Relaxed surfaces of FeCoP4 (P2/m)

Miller indices refer to the conventional cell with roughly a = 4.9 Å, b = 2.8 Å, c = 5.6 Å, beta = 90.2°. A slab's termination, or an adsorbate's site, needn't be the most stable one. Unless it was free, the lattice is the bulk crystal's, which may come from another functional.

A (110) slab (3 Co, 3 Fe and 12 P atoms), relaxed in RPBE:
18
Lattice="5.6466 0 0 -0.0004 5.685 0 0 0 19.8704" pbc="T T F"
P 4.877 2.285 7.215
P 3.584 5.125 7.226
Co 2.869 1.471 7.641
Fe 5.577 4.311 7.61
P 2.044 3.552 7.744
P 0.733 0.703 7.789
P 4.904 3.595 9.544
P 3.586 0.74 9.564
Fe 0 0 9.935
Co 2.823 2.842 9.935
P 0.742 2.09 10.326
P 2.06 4.945 10.306
P 3.602 2.133 12.126
P 4.913 4.982 12.082
Co 2.777 4.214 12.229
Fe 0.069 1.374 12.26
P 2.062 0.56 12.645
P 0.769 3.4 12.656

A (110) slab with H added as an adsorbate (3 Co, 3 Fe, 1 H and 12 P atoms), relaxed in RPBE with the first 10 atoms held:
19
Lattice="5.6466 0 0 -0.0004 5.685 0 0 0 19.8704" pbc="T T F"
P 4.877 2.285 5.965
P 3.584 5.125 5.976
Co 2.869 1.471 6.391
Fe 5.577 4.311 6.36
P 0.733 0.703 6.539
P 2.044 3.552 6.494
P 3.586 0.74 8.314
P 4.904 3.595 8.294
Fe 0 0 8.685
Co 2.823 2.842 8.685
P 0.736 2.077 9.067
P 2.065 4.946 9.061
P 4.926 5.011 10.77
P 3.599 2.165 10.859
Fe 0.067 1.405 11.005
Co 2.807 4.268 10.985
P 2.079 0.606 11.419
P 0.763 3.491 11.568
H 0.462 3.644 12.967

A (110) slab with H added as an adsorbate (3 Co, 3 Fe, 1 H and 12 P atoms), relaxed in RPBE with the first 10 atoms held:
19
Lattice="5.6466 0 0 -0.0004 5.685 0 0 0 19.8704" pbc="T T F"
P 4.877 2.285 5.965
P 3.584 5.125 5.976
Co 2.869 1.471 6.391
Fe 5.577 4.311 6.36
P 0.733 0.703 6.539
P 2.044 3.552 6.494
P 3.586 0.74 8.314
P 4.904 3.595 8.294
Fe 0 0 8.685
Co 2.823 2.842 8.685
P 2.06 4.944 9.036
P 0.744 2.079 9.052
P 4.907 4.944 10.782
P 3.594 2.143 10.867
Co 2.767 4.218 10.968
Fe 0.064 1.36 11.061
P 2.1 0.562 11.403
P 0.784 3.366 11.428
H 5.185 0.27 12.121
